Relaxed structures: F-43m CdTe(111)B on P63/m LaBr3(10-10)

4 cells of CdTe(111)B on 2 of LaBr3(10-10), with [1-10] along [0001]; the film is strained by −0.3% and −2.2% in the plane and +1.1% along its normal. The learned potential PET-MAD placed the film on the substrate, for up to three pairs of terminations. DFT then relaxed up to 6 Å on each side of the interface, with the rest of the substrate held and the rest of the film rigid, and the same atoms of each slab alone.

The interface (36 Br, 24 Cd, 12 La and 24 Te atoms), relaxed in r2SCAN+rVV10:
96
Lattice="-9.0303 0 0 -4.5152 -7.973 0 0 0 53.76" pbc="T T F"
Br -7.9 -3.038 6.532
Br -3.385 -3.038 6.532
Br -12.415 -6.148 7.999
Br -7.9 -6.148 7.999
La -10.155 -3.969 8.313
La -5.64 -3.969 8.313
Br -5.64 -0.893 8.608
Br -1.125 -0.893 8.608
Br -7.902 -3.158 10.269
Br -3.386 -3.158 10.269
La -7.902 -0.027 10.548
La -3.387 -0.027 10.548
Br -10.161 -5.908 10.787
Br -5.645 -5.908 10.787
Br -5.644 -1.261 12.255
Br -1.129 -1.261 12.255
Br -12.417 -6.712 13.446
Br -7.902 -6.712 13.446
Br -7.902 -2.108 14.913
Br -3.386 -2.108 14.913
La -5.644 0 15.152
La -1.129 0 15.152
Br -10.159 -4.833 15.509
Br -5.644 -4.833 15.509
Br -12.417 -7.126 17.098
Br -7.902 -7.126 17.098
La -7.902 -3.987 17.454
La -3.386 -3.987 17.454
Br -5.644 -1.878 17.693
Br -1.129 -1.878 17.693
Br -10.159 -5.248 19.16
Br -5.644 -5.248 19.16
Br -7.902 -2.725 20.351
Br -3.386 -2.725 20.351
Br -7.903 -6.055 21.82
Br -12.415 -6.061 21.865
La -10.172 -3.952 22.038
La -5.632 -3.955 22.041
Br -5.685 -0.812 22.296
Br -1.085 -0.812 22.295
Br -7.902 -3.127 24.026
Br -3.387 -3.147 23.955
La -3.384 -0.034 24.267
La -12.419 -7.91 24.411
Br -10.104 -5.781 24.693
Br -5.694 -5.788 24.688
Br -5.63 -1.184 25.794
Br -1.145 -1.19 25.8
Cd -7.957 -4.362 26.729
Te -12.418 -7.413 28.005
Te -7.906 -7.264 27.952
Te -10.112 -3.564 28.4
Te -5.745 -3.584 28.355
Cd -3.428 -1.991 28.941
Cd -5.6 -6.267 29.249
Cd -10.216 -6.261 29.254
Cd -7.915 -1.945 29.284
Te -3.393 -2.171 31.848
Te -10.162 -6.187 32.047
Te -5.649 -6.186 32.041
Te -7.905 -2.171 32.07
Cd -7.908 -4.822 32.976
Cd -3.393 -4.822 32.976
Cd -5.65 -0.836 32.976
Cd -1.135 -0.836 32.976
Te -7.908 -4.844 35.797
Te -3.393 -4.844 35.797
Te -5.65 -0.857 35.797
Te -1.135 -0.857 35.797
Cd -12.423 -7.48 36.785
Cd -7.908 -7.48 36.785
Cd -10.165 -3.493 36.785
Cd -5.65 -3.493 36.785
Te -12.423 -7.501 39.607
Te -7.908 -7.501 39.607
Te -10.165 -3.515 39.607
Te -5.65 -3.515 39.607
Cd -10.165 -6.151 40.595
Cd -5.65 -6.151 40.595
Cd -7.908 -2.165 40.595
Cd -3.393 -2.165 40.595
Te -10.165 -6.173 43.416
Te -5.65 -6.173 43.416
Te -7.908 -2.186 43.416
Te -3.393 -2.186 43.416
Cd -7.906 -4.821 44.388
Cd -3.391 -4.837 44.432
Cd -5.662 -0.828 44.431
Cd -1.121 -0.828 44.429
Te -7.896 -4.801 47.228
Te -0.842 -0.654 47.248
Cd -7.91 -7.659 47.277
Te -3.387 -5.123 47.255
Cd -10.348 -3.342 47.278
Cd -5.444 -3.335 47.28
Te -5.946 -0.653 47.251

The strained slab of F-43m CdTe(111)B alone (24 Cd and 24 Te atoms), relaxed in r2SCAN+rVV10:
48
Lattice="-9.0303 0 0 -4.5152 -7.973 0 0 0 33.6" pbc="T T F"
Cd -7.942 -4.756 6.718
Te -12.411 -7.593 7.499
Te -7.899 -7.414 7.6
Te -5.644 -3.603 7.739
Te -10.186 -3.575 7.799
Cd -3.433 -2.069 8.656
Cd -10.321 -6.316 8.788
Cd -5.487 -6.326 8.78
Cd -7.903 -2.064 8.811
Te -3.396 -2.204 11.478
Te -10.169 -6.205 11.592
Te -5.651 -6.204 11.585
Te -7.908 -2.214 11.611
Cd -7.912 -4.849 12.542
Cd -3.397 -4.849 12.542
Cd -5.655 -0.863 12.542
Cd -1.139 -0.863 12.542
Te -7.912 -4.871 15.363
Te -3.397 -4.871 15.363
Te -5.655 -0.884 15.363
Te -1.139 -0.884 15.363
Cd -12.427 -7.507 16.351
Cd -7.912 -7.507 16.351
Cd -10.17 -3.52 16.351
Cd -5.655 -3.52 16.351
Te -12.427 -7.528 19.173
Te -7.912 -7.528 19.173
Te -10.17 -3.542 19.173
Te -5.655 -3.542 19.173
Cd -10.17 -6.178 20.161
Cd -5.655 -6.178 20.161
Cd -7.912 -2.192 20.161
Cd -3.397 -2.192 20.161
Te -10.17 -6.199 22.982
Te -5.655 -6.199 22.982
Te -7.912 -2.213 22.982
Te -3.397 -2.213 22.982
Cd -3.396 -4.864 23.997
Cd -7.911 -4.848 23.954
Cd -5.666 -0.855 23.997
Cd -1.125 -0.854 23.995
Cd -7.915 -7.686 26.843
Te -3.391 -5.15 26.821
Te -7.901 -4.828 26.794
Cd -10.353 -3.369 26.843
Cd -5.448 -3.362 26.846
Te -5.95 -0.68 26.817
Te -0.846 -0.681 26.814

The interface (36 Br, 24 Cd, 12 La and 24 Te atoms), relaxed in r2SCAN+rVV10:
96
Lattice="-9.0303 0 0 -4.5152 -7.973 0 0 0 57.6" pbc="T T F"
Br -7.9 -3.038 6.745
Br -3.385 -3.038 6.745
Br -12.415 -6.148 8.212
Br -7.9 -6.148 8.212
La -10.155 -3.969 8.526
La -5.64 -3.969 8.526
Br -5.64 -0.893 8.821
Br -1.125 -0.893 8.821
Br -7.902 -3.158 10.482
Br -3.386 -3.158 10.482
La -7.902 -0.027 10.761
La -3.387 -0.027 10.761
Br -10.161 -5.908 11.001
Br -5.645 -5.908 11.001
Br -5.644 -1.261 12.469
Br -1.129 -1.261 12.469
Br -12.417 -6.712 13.659
Br -7.902 -6.712 13.659
Br -7.902 -2.108 15.127
Br -3.386 -2.108 15.127
La -5.644 0 15.366
La -1.129 0 15.366
Br -10.159 -4.833 15.722
Br -5.644 -4.833 15.722
Br -12.417 -7.126 17.311
Br -7.902 -7.126 17.311
La -7.902 -3.987 17.667
La -3.386 -3.987 17.667
Br -5.644 -1.878 17.907
Br -1.129 -1.878 17.907
Br -10.159 -5.248 19.374
Br -5.644 -5.248 19.374
Br -7.902 -2.725 20.564
Br -3.386 -2.725 20.564
Br -12.449 -6.066 22.045
Br -7.864 -6.067 22.045
La -10.157 -3.981 22.27
La -5.643 -3.93 22.274
Br -5.641 -0.78 22.489
Br -1.125 -0.832 22.587
Br -7.894 -3.121 24.188
Br -3.388 -3.121 24.188
La -12.422 -7.951 24.519
La -7.886 -7.951 24.518
Br -10.154 -5.807 24.845
Br -5.64 -5.873 24.959
Br -5.639 -1.138 25.974
Br -1.123 -1.328 26.275
Te -12.139 -7.057 28.222
Te -8.137 -7.057 28.233
Te -5.631 -3.344 28.44
Cd -5.621 -7.893 28.938
Cd -5.62 -0.726 29.44
Cd -7.477 -4.867 29.743
Cd -3.772 -4.866 29.729
Te -1.102 -0.546 31.936
Te -5.617 -0.609 32.258
Te -7.905 -4.526 32.436
Te -3.326 -4.525 32.421
Cd -10.131 -5.996 33.247
Cd -5.61 -5.99 33.226
Cd -7.957 -1.798 33.223
Cd -3.271 -1.799 33.222
Te -10.139 -5.929 36.05
Te -5.624 -5.929 36.05
Te -7.881 -1.942 36.05
Te -3.366 -1.942 36.05
Cd -12.396 -7.279 37.038
Cd -7.881 -7.279 37.038
Cd -10.139 -3.292 37.038
Cd -5.624 -3.292 37.038
Te -12.396 -7.258 39.86
Te -7.881 -7.258 39.86
Te -10.139 -3.271 39.86
Te -5.624 -3.271 39.86
Cd -7.881 -4.621 40.848
Cd -3.366 -4.621 40.848
Cd -5.624 -0.635 40.848
Cd -1.109 -0.635 40.848
Te -7.881 -4.6 43.669
Te -3.366 -4.6 43.669
Te -5.624 -0.613 43.669
Te -1.109 -0.613 43.669
Cd -10.139 -5.95 44.657
Cd -5.624 -5.95 44.657
Cd -7.881 -1.964 44.657
Cd -3.366 -1.964 44.657
Te -3.6 -2.112 47.336
Te -5.719 -6.193 47.497
Te -8.171 -1.951 47.484
Cd -5.922 -3.478 47.654
Te -9.836 -5.815 47.804
Cd -12.174 -7.212 47.853
Cd -7.783 -7.737 48.912
Cd -10.481 -3.139 48.906
Te -1.983 -1.247 50.874

The strained slab of F-43m CdTe(111)B alone (24 Cd and 24 Te atoms), relaxed in r2SCAN+rVV10:
48
Lattice="-9.0303 0 0 -4.5152 -7.973 0 0 0 35.84" pbc="T T F"
Te -12.301 -7.179 6.6
Te -7.942 -7.186 6.599
Te -5.598 -3.083 6.613
Cd -7.365 -4.799 7.847
Cd -5.606 -0.522 7.836
Cd -5.605 -7.892 7.867
Cd -3.836 -4.796 7.859
Te -7.875 -4.515 10.606
Te -3.327 -4.512 10.614
Te -1.087 -0.551 10.61
Te -5.604 -0.533 10.648
Cd -10.113 -5.89 11.605
Cd -5.6 -5.87 11.607
Cd -7.841 -1.88 11.603
Cd -3.36 -1.873 11.603
Te -10.112 -5.908 14.422
Te -5.597 -5.908 14.422
Te -7.855 -1.922 14.422
Te -3.34 -1.922 14.422
Cd -12.37 -7.259 15.41
Cd -7.855 -7.259 15.41
Cd -10.112 -3.272 15.41
Cd -5.597 -3.272 15.41
Te -12.37 -7.237 18.232
Te -7.855 -7.237 18.232
Te -10.112 -3.251 18.232
Te -5.597 -3.251 18.232
Cd -7.855 -4.601 19.22
Cd -3.34 -4.601 19.22
Cd -5.597 -0.615 19.22
Cd -1.082 -0.615 19.22
Te -7.855 -4.58 22.041
Te -3.34 -4.58 22.041
Te -5.597 -0.593 22.041
Te -1.082 -0.593 22.041
Cd -10.112 -5.93 23.029
Cd -5.597 -5.93 23.029
Cd -7.855 -1.943 23.029
Cd -3.34 -1.943 23.029
Te -3.573 -2.091 25.708
Te -5.693 -6.173 25.869
Te -8.144 -1.931 25.856
Cd -5.895 -3.457 26.026
Cd -12.148 -7.192 26.225
Te -9.809 -5.794 26.176
Cd -7.756 -7.717 27.284
Cd -10.454 -3.119 27.278
Te -1.956 -1.226 29.246
